Relaxed structures from a DFT study of an N dangling bond (backed by two Si) near the interface of Si3N4 on Si(001)

They can include metastable forms and reference structures, such as a clean host or a free molecule. Learned potentials proposed many of the starting structures, and made any amorphous part.

A reaction's end (H19N72Si163, net moment 1 μB), relaxed in r2SCAN:
254
Lattice="11.5491 0 0 0 11.5491 0 0.5542 0.4135 28.1478" pbc="T T T"
Si 6.555 8.948 0.036
N 6.851 3.527 0.053
N 11.402 5.022 0.113
N 6.558 10.637 0.136
H 0.085 5.997 0.263
N 4.028 3.939 0.477
N 4.154 0.226 0.581
Si 9.713 0.454 0.8
Si 9.918 4.552 0.988
Si 9.715 8.468 0.966
Si 2.471 3.458 1.149
Si 5.627 3.8 1.228
Si 2.546 11.522 1.242
Si 2.811 7.728 1.338
Si 5.643 11.415 1.416
Si 5.208 7.839 1.551
Si 9.963 2.366 2.232
Si 2.121 5.667 2.357
Si 9.766 6.391 2.385
Si 5.879 5.813 2.519
Si 9.631 10.2 2.492
Si 5.986 1.918 2.59
Si 2.161 9.64 2.589
Si 2.264 1.809 2.717
Si 5.714 9.679 2.939
Si 8.032 2.166 3.736
Si 0.181 6.06 3.711
Si 0.2 2.151 3.8
Si 7.871 6.056 3.78
Si 0.096 9.889 3.777
Si 3.963 5.777 3.901
Si 7.822 9.855 3.961
Si 4.142 1.934 4.067
Si 3.838 9.743 4.231
Si 0.182 4.116 5.125
Si 7.93 4.086 5.128
Si 0.165 0.229 5.208
Si 7.894 0.276 5.239
Si 0.167 7.932 5.155
Si 4.047 3.933 5.316
Si 3.952 7.705 5.332
Si 7.853 7.892 5.253
Si 4.004 0.127 5.51
Si 9.83 4.067 6.53
Si 9.81 0.189 6.614
Si 2.064 4.04 6.578
Si 6.023 4.04 6.572
Si 5.933 7.849 6.613
Si 2.021 7.859 6.625
Si 9.809 7.87 6.565
Si 2.013 0.211 6.703
Si 6.014 0.194 6.697
Si 9.817 2.16 7.931
Si 9.817 5.96 7.949
Si 2.043 2.162 8.002
Si 5.982 2.156 7.993
Si 2.059 5.943 7.973
Si 5.971 5.94 7.973
Si 2.071 9.779 7.99
Si 5.976 9.766 7.988
Si 9.811 9.78 7.965
Si 4.016 2.169 9.308
Si 7.915 2.164 9.329
Si 4.014 5.971 9.298
Si 7.894 5.962 9.324
Si 4.025 9.785 9.319
Si 11.692 2.164 9.364
Si 11.715 5.948 9.351
Si 7.891 9.75 9.352
Si 11.719 9.757 9.367
Si 4.028 0.198 10.604
Si 7.899 0.196 10.612
Si 11.727 0.189 10.64
Si 4.005 4.085 10.693
Si 7.891 4.079 10.727
Si 4.022 7.859 10.711
Si 11.725 4.076 10.756
Si 7.881 7.832 10.752
Si 11.736 7.833 10.762
Si 5.961 0.234 11.933
Si 2.119 0.221 11.968
Si 9.806 11.688 11.977
Si 2.12 4.102 12.112
Si 5.926 4.105 12.051
Si 9.808 4.095 12.108
Si 2.13 7.845 12.137
Si 5.928 7.838 12.111
Si 9.806 7.798 12.124
Si 5.893 2.143 13.313
Si 9.815 2.078 13.274
Si 2.09 9.873 13.339
Si 6 9.877 13.286
Si 2.154 2.122 13.36
Si 9.81 9.779 13.362
Si 5.9 5.927 13.574
Si 9.82 5.939 13.616
Si 2.15 5.952 13.622
Si 7.859 2.041 14.537
Si 11.738 2.046 14.607
Si 4.07 10.024 14.583
Si 7.881 9.739 14.698
Si 11.726 9.788 14.718
Si 4.04 2.217 14.794
Si 7.827 5.869 14.943
Si 11.78 5.964 15.022
Si 4.046 5.94 15.127
Si 7.87 11.734 15.917
Si 4.179 8.224 15.985
Si 11.635 11.739 16.015
Si 4.035 0.298 16.112
Si 7.884 3.758 16.089
Si 11.726 3.816 16.108
Si 7.843 7.878 16.185
Si 11.865 8.026 16.281
Si 4.009 3.822 16.585
H 9.601 9.796 17.176
Si 9.687 0.678 17.308
Si 9.809 3.16 17.299
Si 2.007 0.258 17.391
Si 9.787 8.322 17.404
Si 2.433 8.703 17.411
Si 6.046 11.714 17.396
Si 5.961 8.532 17.487
Si 6.186 3.233 17.656
Si 1.818 3.305 17.739
N 6.115 10.149 18.176
N 2.165 10.284 18.237
H 0.47 6.866 18.317
N 1.627 1.644 18.468
N 6.283 1.561 18.457
N 2.835 7.488 18.562
N 5.698 7.403 18.774
N 9.816 4.001 18.886
H 6.465 6.757 18.932
H 6.81 10.115 18.932
N 6.668 4.337 18.959
N 1.359 4.487 18.951
N 4.04 5.121 19.431
Si 4.2 6.864 19.411
N 11.19 9.933 19.386
Si 9.938 11.111 19.419
Si 1.27 7.344 19.471
Si 8.24 4.059 19.691
Si 10.02 8.59 19.748
Si 11.344 4.257 19.777
Si 1.283 10.181 19.77
Si 0.771 1.374 20.047
H 11.197 7.579 19.998
N 10.665 0.877 20.193
Si 6.419 1.692 20.225
Si 5.38 4.322 20.196
Si 2.484 4.922 20.245
N 8.846 10.03 20.193
H 10.035 1.648 20.378
N 1.684 8.763 20.493
N 7.839 2.598 20.618
N 5.113 2.723 20.703
N 0.498 2.923 20.669
N 1.724 6.35 20.76
N 1.606 11.563 20.8
H 3.97 10.193 20.908
N 8.388 5.014 21.118
N 9.166 7.72 21.067
H 6.084 8.646 21.089
N 4.147 7.18 21.192
N 10.941 5.062 21.29
N 5.987 0.578 21.515
Si 2.553 7.726 21.483
H 6.524 5.799 21.635
Si 8.322 9.188 21.608
N 5.778 5.116 21.683
Si 9.566 6.139 21.72
N 6.594 9.246 21.734
N 3.081 4.404 21.811
N 3.979 10.415 21.904
Si 8.302 3.555 22.011
Si 11.24 3.48 22.053
Si 4.885 1.814 22.159
Si 4.279 5.726 22.217
Si 2.65 11.498 22.226
Si 5.687 10.589 22.293
N 3.173 1.598 22.369
N 9.787 2.748 22.401
H 11.563 8.774 22.493
Si 2.5 3.13 22.83
H 11.008 11.559 22.807
N 11.282 7.968 23.041
N 2.388 8.087 23.079
N 0.818 3.047 23.226
N 8.929 9.516 23.267
N 9.303 6.379 23.468
N 7.992 3.782 23.728
N 5.439 2.043 23.824
Si 9.797 8.067 23.838
N 2.088 10.854 23.801
N 10.878 11.51 23.817
N 8.216 0.93 23.873
Si 9.109 2.392 23.922
N 4.211 5.96 23.928
Si 1.092 7.434 23.91
N 6.034 10.834 24.011
N 1.35 5.795 24.092
H 4.42 7.922 24.244
Si 9.213 11.057 24.183
Si 2.657 9.253 24.281
Si 6.581 0.885 24.45
N 3.076 3.54 24.377
H 0.58 5.28 24.505
Si 8.386 5.299 24.501
Si 2.816 5.213 24.749
N 4.284 8.827 24.687
Si 11.984 2.746 24.846
Si 0.79 11.539 24.772
N 7.04 6.284 24.904
Si 5.485 5.641 25.026
N 10.279 2.496 25.094
Si 4.458 2.801 25.07
N 1.398 8.439 25.305
Si 5.54 9.773 25.282
N 1.289 1.484 25.541
N 10.098 8.387 25.567
N 5.229 4.14 25.803
N 11.94 4.086 25.911
N 8.811 10.833 25.873
N 9.1 4.858 26.04
N 6.575 1.008 26.2
N 11.89 10.712 26.151
N 3.921 1.731 26.319
Si 10.305 3.708 26.269
N 6.981 8.834 26.295
Si 11.663 9.031 26.253
Si 8.821 9.218 26.359
N 2.804 5.342 26.496
Si 6.766 7.068 26.454
N 4.751 10.573 26.538
N 5.186 6.522 26.584
Si 2.302 1.715 26.94
Si 5.034 0.634 27.002
H 4.012 10.045 26.982
Si 8.001 11.935 27.035
Si 4.433 5.066 27.077
Si 1.411 4.575 27.164
H 10.282 3.258 27.662
Si 8.573 5.077 27.697
N 7.783 6.578 27.707
Si 11.999 11.069 27.825
N 9.028 1.328 27.916
N 2.052 3.18 27.946
N 11.605 9.242 28.031
N 2.034 11.884 28.005
H 7.738 2.972 28.136
H 8.381 7.308 28.085
H 2.979 8.326 28.058
N 8.839 8.997 28.074

A reaction's end (H17N72Si163, net moment 1 μB), relaxed in r2SCAN:
252
Lattice="11.5491 0 0 0 11.5491 0 0.5542 0.4135 28.1478" pbc="T T T"
N 6.867 3.528 0.042
Si 6.559 8.95 0.02
N 11.415 5.012 0.112
N 6.569 10.641 0.133
H 0.064 6.001 0.212
N 4.034 3.922 0.477
N 4.161 0.228 0.582
Si 9.729 0.441 0.791
Si 9.716 8.465 0.947
Si 9.923 4.547 0.966
Si 2.474 3.446 1.14
Si 5.638 3.796 1.215
Si 2.553 11.518 1.236
Si 2.814 7.721 1.323
Si 5.651 11.412 1.411
Si 5.212 7.838 1.536
Si 9.965 2.358 2.224
Si 2.122 5.661 2.343
Si 9.764 6.386 2.375
Si 5.879 5.811 2.504
Si 9.634 10.184 2.493
Si 5.993 1.915 2.582
Si 2.164 9.631 2.58
Si 2.265 1.803 2.713
Si 5.714 9.672 2.931
Si 8.036 2.16 3.73
Si 0.181 6.05 3.695
Si 0.201 2.145 3.792
Si 7.87 6.05 3.767
Si 0.099 9.88 3.768
Si 3.963 5.772 3.888
Si 7.82 9.85 3.955
Si 4.147 1.931 4.058
Si 3.838 9.738 4.222
Si 0.179 4.11 5.116
Si 7.927 4.081 5.12
Si 0.164 7.922 5.146
Si 0.162 0.222 5.2
Si 7.893 0.271 5.232
Si 7.851 7.885 5.244
Si 4.045 3.929 5.305
Si 3.952 7.698 5.321
Si 4.004 0.122 5.499
Si 9.826 4.061 6.52
Si 9.807 0.181 6.606
Si 2.062 4.033 6.567
Si 6.02 4.033 6.563
Si 5.93 7.842 6.603
Si 2.02 7.851 6.614
Si 9.806 7.862 6.555
Si 2.01 0.205 6.692
Si 6.012 0.187 6.688
Si 9.81 2.153 7.921
Si 9.811 5.952 7.941
Si 5.976 2.148 7.983
Si 2.037 2.155 7.99
Si 2.055 5.936 7.962
Si 5.966 5.932 7.963
Si 2.067 9.772 7.978
Si 5.972 9.758 7.979
Si 9.806 9.772 7.956
Si 4.007 2.16 9.296
Si 7.908 2.155 9.319
Si 11.71 5.94 9.34
Si 4.008 5.963 9.288
Si 7.887 5.954 9.315
Si 7.885 9.742 9.343
Si 4.019 9.777 9.308
Si 11.685 2.156 9.352
Si 11.715 9.749 9.355
Si 4.017 0.189 10.595
Si 7.891 0.188 10.604
Si 11.718 0.181 10.628
Si 3.997 4.075 10.681
Si 7.879 4.069 10.716
Si 11.717 4.067 10.744
Si 7.873 7.824 10.742
Si 4.015 7.851 10.701
Si 11.729 7.825 10.751
Si 5.95 0.229 11.923
Si 2.106 0.21 11.959
Si 5.914 4.093 12.044
Si 9.799 11.678 11.968
Si 2.112 4.088 12.098
Si 9.797 4.08 12.092
Si 2.122 7.836 12.126
Si 5.919 7.832 12.101
Si 9.798 7.789 12.112
Si 5.882 2.133 13.311
Si 9.807 2.067 13.265
Si 2.077 9.862 13.332
Si 5.981 9.874 13.274
Si 2.15 2.11 13.351
Si 9.799 9.767 13.354
Si 2.144 5.938 13.605
Si 5.884 5.919 13.562
Si 9.805 5.925 13.596
Si 7.853 2.032 14.53
Si 11.732 2.032 14.591
Si 4.053 10.027 14.575
Si 7.864 9.744 14.679
Si 11.711 9.784 14.716
Si 4.029 2.205 14.794
Si 7.813 5.854 14.924
Si 11.767 5.932 14.991
Si 4.031 5.931 15.121
Si 7.859 11.728 15.918
Si 4.13 8.225 15.973
Si 11.639 11.735 16.015
Si 4.022 0.289 16.122
Si 7.88 3.75 16.08
Si 11.729 3.797 16.095
Si 7.784 7.875 16.149
Si 11.84 7.987 16.247
Si 4.009 3.814 16.583
H 9.613 9.797 17.111
Si 9.687 0.684 17.291
Si 9.812 3.161 17.287
Si 9.748 8.315 17.325
Si 2.368 8.684 17.395
Si 6.04 11.713 17.396
Si 1.996 11.791 17.399
Si 5.916 8.536 17.469
Si 6.192 3.227 17.657
Si 1.82 3.309 17.736
N 6.09 10.142 18.172
N 2.105 10.252 18.243
N 1.637 1.641 18.472
N 6.296 1.558 18.457
N 2.786 7.414 18.513
N 5.66 7.386 18.738
N 9.829 4.002 18.867
N 6.673 4.343 18.947
N 1.355 4.52 18.935
H 6.426 6.737 18.887
H 11.605 7.181 18.88
H 6.795 10.104 18.921
N 4.038 5.093 19.428
Si 4.187 6.83 19.407
N 11.135 9.895 19.431
Si 9.932 11.158 19.415
Si 1.375 7.329 19.525
Si 9.82 8.726 19.638
Si 8.254 4.083 19.681
Si 11.352 4.251 19.768
Si 1.246 10.148 19.797
Si 0.798 1.368 20.055
N 8.752 10.096 20.135
N 10.682 0.886 20.204
Si 6.442 1.693 20.229
Si 5.391 4.309 20.195
Si 2.49 4.889 20.265
H 10.063 1.66 20.419
N 1.688 8.731 20.502
N 7.849 2.628 20.611
N 5.127 2.71 20.701
N 0.532 2.925 20.661
N 1.76 6.328 20.799
N 1.604 11.536 20.803
H 4.002 10.236 20.878
N 9.258 7.76 20.962
N 8.436 5.058 21.087
H 6.122 8.643 21.07
N 4.161 7.173 21.176
N 10.977 5.061 21.274
N 6.008 0.566 21.509
Si 2.575 7.728 21.528
H 6.552 5.791 21.619
Si 8.357 9.213 21.62
N 5.799 5.115 21.667
Si 9.646 6.187 21.718
N 6.626 9.224 21.737
N 3.113 4.373 21.812
N 3.999 10.401 21.886
Si 11.266 3.486 22.047
Si 8.325 3.603 21.995
Si 4.894 1.797 22.156
Si 4.3 5.716 22.217
Si 2.66 11.469 22.238
Si 5.706 10.572 22.292
N 3.18 1.576 22.361
N 9.8 2.774 22.382
Si 2.517 3.11 22.839
H 11.065 11.399 22.815
N 11.269 7.863 22.966
N 2.429 8.052 23.111
N 0.833 3.034 23.222
N 8.959 9.533 23.246
N 9.203 6.412 23.408
N 7.993 3.792 23.706
N 5.446 2.032 23.82
Si 1.026 7.431 23.837
Si 9.889 8.059 23.805
N 2.106 10.834 23.809
N 10.895 11.515 23.813
N 8.225 0.931 23.856
Si 9.109 2.399 23.895
N 4.232 5.941 23.925
N 6.043 10.822 24.008
N 1.387 5.789 24.063
Si 9.232 11.058 24.165
H 4.424 7.917 24.268
Si 2.64 9.214 24.307
Si 6.593 0.877 24.441
N 3.09 3.528 24.381
H 0.597 5.264 24.406
Si 8.372 5.324 24.466
Si 2.82 5.21 24.74
N 4.283 8.817 24.716
Si 11.985 2.733 24.84
Si 0.803 11.523 24.769
N 7.031 6.289 24.919
Si 5.489 5.633 25.035
N 10.275 2.499 25.074
Si 4.47 2.794 25.069
N 1.374 8.416 25.286
Si 5.542 9.767 25.285
N 1.292 1.474 25.538
N 10.097 8.394 25.561
N 5.242 4.129 25.81
N 11.943 4.072 25.907
N 8.812 10.837 25.858
N 9.104 4.88 26.008
N 6.584 1.008 26.193
Si 10.3 3.723 26.237
Si 11.658 9.018 26.234
N 11.901 10.702 26.152
N 3.928 1.726 26.319
N 6.981 8.835 26.296
Si 8.825 9.219 26.34
N 2.812 5.328 26.492
Si 6.762 7.068 26.459
N 4.766 10.573 26.547
N 5.184 6.514 26.599
Si 2.306 1.708 26.933
Si 5.044 0.634 26.999
H 4.003 10.058 26.965
Si 8.011 11.931 27.022
Si 4.436 5.053 27.077
Si 1.416 4.566 27.151
H 10.232 3.266 27.631
Si 8.581 5.082 27.669
N 7.784 6.579 27.712
Si 12.013 11.048 27.82
N 9.041 1.315 27.917
N 2.053 3.171 27.943
H 2.979 8.319 28.044
N 11.613 9.23 28.027
N 2.042 11.877 28.003
H 7.749 2.971 28.118
H 8.389 7.308 28.078
N 8.842 9.001 28.062

A reaction's end (H19N72Si163, net moment 1 μB), relaxed in HSE06:
254
Lattice="11.5491 0 0 0 11.5491 0 0.5542 0.4135 28.1478" pbc="T T T"
Si 6.533 8.935 0.015
N 6.857 3.515 0.056
N 11.409 4.986 0.13
N 6.543 10.623 0.137
H 0.038 5.98 0.208
N 4.024 3.922 0.487
N 4.146 0.212 0.587
Si 9.71 0.427 0.789
Si 9.698 8.457 0.939
Si 9.911 4.529 0.972
Si 2.469 3.441 1.146
Si 5.627 3.787 1.221
Si 2.541 11.509 1.241
Si 2.808 7.713 1.352
Si 5.632 11.397 1.414
Si 5.201 7.827 1.554
Si 9.953 2.343 2.223
Si 2.114 5.648 2.353
Si 9.759 6.376 2.373
Si 5.873 5.799 2.512
Si 9.628 10.173 2.49
Si 5.98 1.903 2.584
Si 2.16 9.627 2.595
Si 2.259 1.795 2.719
Si 5.707 9.663 2.94
Si 8.027 2.149 3.729
Si 0.173 6.043 3.698
Si 0.191 2.137 3.792
Si 7.866 6.043 3.77
Si 0.091 9.873 3.771
Si 3.957 5.764 3.892
Si 7.816 9.844 3.957
Si 4.139 1.924 4.064
Si 3.833 9.736 4.233
Si 0.173 4.104 5.115
Si 7.924 4.073 5.118
Si 0.161 7.916 5.146
Si 0.156 0.216 5.2
Si 7.891 0.264 5.233
Si 7.849 7.878 5.244
Si 4.041 3.922 5.31
Si 3.95 7.69 5.322
Si 4 0.118 5.508
Si 9.822 4.056 6.52
Si 9.804 0.177 6.607
Si 2.057 4.029 6.566
Si 6.019 4.029 6.562
Si 2.017 7.85 6.613
Si 5.929 7.839 6.601
Si 9.805 7.859 6.555
Si 2.004 0.203 6.693
Si 6.011 0.184 6.69
Si 9.811 2.149 7.921
Si 9.812 5.948 7.938
Si 5.977 2.146 7.982
Si 2.034 2.154 7.99
Si 2.054 5.933 7.96
Si 5.967 5.929 7.96
Si 2.067 9.77 7.978
Si 5.973 9.755 7.978
Si 9.807 9.768 7.956
Si 4.008 2.159 9.292
Si 7.91 2.155 9.317
Si 11.71 5.94 9.338
Si 4.009 5.964 9.283
Si 7.889 5.953 9.311
Si 7.886 9.741 9.342
Si 4.02 9.777 9.305
Si 11.684 2.155 9.352
Si 11.715 9.748 9.355
Si 4.021 0.19 10.59
Si 7.895 0.188 10.6
Si 11.722 0.181 10.627
Si 4 4.076 10.674
Si 7.883 4.069 10.711
Si 11.72 4.067 10.741
Si 7.876 7.823 10.739
Si 11.733 7.825 10.75
Si 4.019 7.851 10.696
Si 5.955 0.232 11.917
Si 2.112 0.213 11.955
Si 5.918 4.097 12.034
Si 9.801 11.681 11.965
Si 2.117 4.091 12.092
Si 9.8 4.085 12.088
Si 2.128 7.837 12.122
Si 5.923 7.833 12.097
Si 9.8 7.791 12.109
Si 2.158 2.115 13.345
Si 5.891 2.139 13.302
Si 9.814 2.072 13.26
Si 2.086 9.865 13.326
Si 5.991 9.877 13.265
Si 9.802 9.77 13.35
Si 2.151 5.94 13.599
Si 5.891 5.918 13.554
Si 9.809 5.927 13.593
Si 7.859 2.045 14.525
Si 11.74 2.04 14.584
Si 4.066 10.031 14.565
Si 7.867 9.751 14.677
Si 11.718 9.789 14.705
Si 4.041 2.213 14.785
Si 7.818 5.856 14.92
Si 11.773 5.938 14.983
Si 4.041 5.926 15.111
Si 7.865 11.742 15.908
Si 4.147 8.221 15.954
Si 11.651 11.741 16.001
Si 4.042 0.295 16.108
Si 7.888 3.756 16.084
Si 11.738 3.804 16.09
Si 7.791 7.879 16.142
Si 11.849 7.995 16.236
Si 4.023 3.816 16.578
H 9.608 9.817 17.075
Si 9.699 0.701 17.264
Si 9.824 3.171 17.288
Si 9.756 8.335 17.306
Si 2.387 8.684 17.37
Si 6.053 11.728 17.395
Si 2.016 11.796 17.372
Si 5.922 8.543 17.462
Si 6.206 3.233 17.669
Si 1.832 3.31 17.724
N 6.109 10.151 18.154
N 2.144 10.254 18.204
N 1.657 1.645 18.444
N 6.305 1.568 18.465
N 2.803 7.402 18.478
N 5.659 7.401 18.734
H 11.618 7.169 18.816
N 9.845 4.002 18.869
N 1.365 4.505 18.934
H 6.438 6.777 18.913
H 6.812 10.11 18.899
N 6.688 4.351 18.954
N 11.167 9.891 19.315
N 4.05 5.092 19.427
Si 4.19 6.828 19.399
Si 9.967 11.154 19.363
Si 1.386 7.314 19.472
Si 9.848 8.731 19.618
Si 8.273 4.101 19.694
Si 1.269 10.147 19.74
Si 11.366 4.239 19.776
Si 0.828 1.362 20.024
N 8.806 10.104 20.124
N 10.72 0.871 20.165
Si 6.454 1.716 20.238
Si 5.407 4.318 20.202
Si 2.501 4.886 20.256
H 10.101 1.634 20.41
N 1.688 8.72 20.444
N 7.857 2.651 20.619
N 5.138 2.722 20.715
N 0.547 2.908 20.659
N 1.755 6.325 20.764
N 1.649 11.533 20.75
H 4.006 10.22 20.885
N 9.297 7.779 20.957
H 6.168 8.68 21.039
N 8.478 5.077 21.098
N 4.149 7.171 21.168
N 11.001 5.037 21.29
N 6.016 0.581 21.515
Si 2.559 7.72 21.49
H 6.567 5.792 21.637
Si 8.397 9.228 21.608
N 5.801 5.131 21.669
N 6.662 9.258 21.713
H 11.272 10.182 21.741
N 3.111 4.377 21.808
Si 9.715 6.22 21.763
N 4.011 10.406 21.887
Si 11.273 3.459 22.046
Si 8.351 3.621 21.997
H 11.371 9.535 22.103
Si 4.9 1.8 22.162
Si 4.293 5.717 22.211
Si 2.664 11.473 22.214
Si 5.72 10.582 22.285
N 3.185 1.577 22.35
N 9.805 2.755 22.384
Si 2.517 3.106 22.832
H 11.02 11.511 22.863
N 11.189 7.669 22.956
N 2.366 8.061 23.067
N 0.837 3.017 23.225
N 8.972 9.526 23.257
N 9.118 6.412 23.418
N 7.998 3.78 23.703
N 5.439 2.019 23.832
Si 1.003 7.383 23.816
Si 9.835 8.022 23.823
N 2.075 10.845 23.78
N 8.216 0.921 23.878
Si 9.107 2.387 23.896
N 4.219 5.942 23.923
N 10.867 11.568 23.865
N 6.036 10.808 24.01
N 1.399 5.762 24.067
Si 9.222 11.053 24.192
H 4.367 7.912 24.279
Si 2.592 9.221 24.266
N 3.09 3.512 24.377
H 0.616 5.238 24.427
Si 6.583 0.863 24.452
Si 8.342 5.306 24.479
Si 2.827 5.188 24.745
N 4.23 8.827 24.699
Si 11.98 2.732 24.845
Si 0.795 11.535 24.774
Si 5.462 5.632 25.046
N 7.008 6.264 24.951
N 10.271 2.517 25.074
Si 4.462 2.778 25.078
N 1.314 8.415 25.227
Si 5.506 9.758 25.276
N 1.285 1.476 25.553
N 10.073 8.387 25.558
N 5.215 4.126 25.815
N 11.937 4.074 25.91
N 8.792 10.82 25.875
N 9.089 4.878 26.02
N 11.914 10.691 26.149
N 6.568 0.99 26.201
Si 10.293 3.729 26.242
Si 11.63 9.017 26.218
N 3.919 1.712 26.329
N 6.956 8.818 26.302
Si 8.796 9.203 26.345
N 2.8 5.314 26.498
Si 6.737 7.051 26.478
N 5.155 6.509 26.607
N 4.75 10.556 26.552
Si 2.3 1.7 26.946
Si 5.033 0.615 27.006
H 3.973 10.053 26.951
Si 7.991 11.916 27.035
Si 4.418 5.042 27.086
Si 1.408 4.552 27.16
H 10.228 3.256 27.634
Si 8.563 5.072 27.678
N 7.755 6.564 27.736
Si 11.998 11.039 27.817
N 9.019 1.3 27.926
N 2.052 3.163 27.953
N 11.585 9.226 28.01
N 2.023 11.871 28.016
H 7.741 2.961 28.134
H 8.358 7.296 28.096
H 2.971 8.313 28.076
N 8.817 8.981 28.063
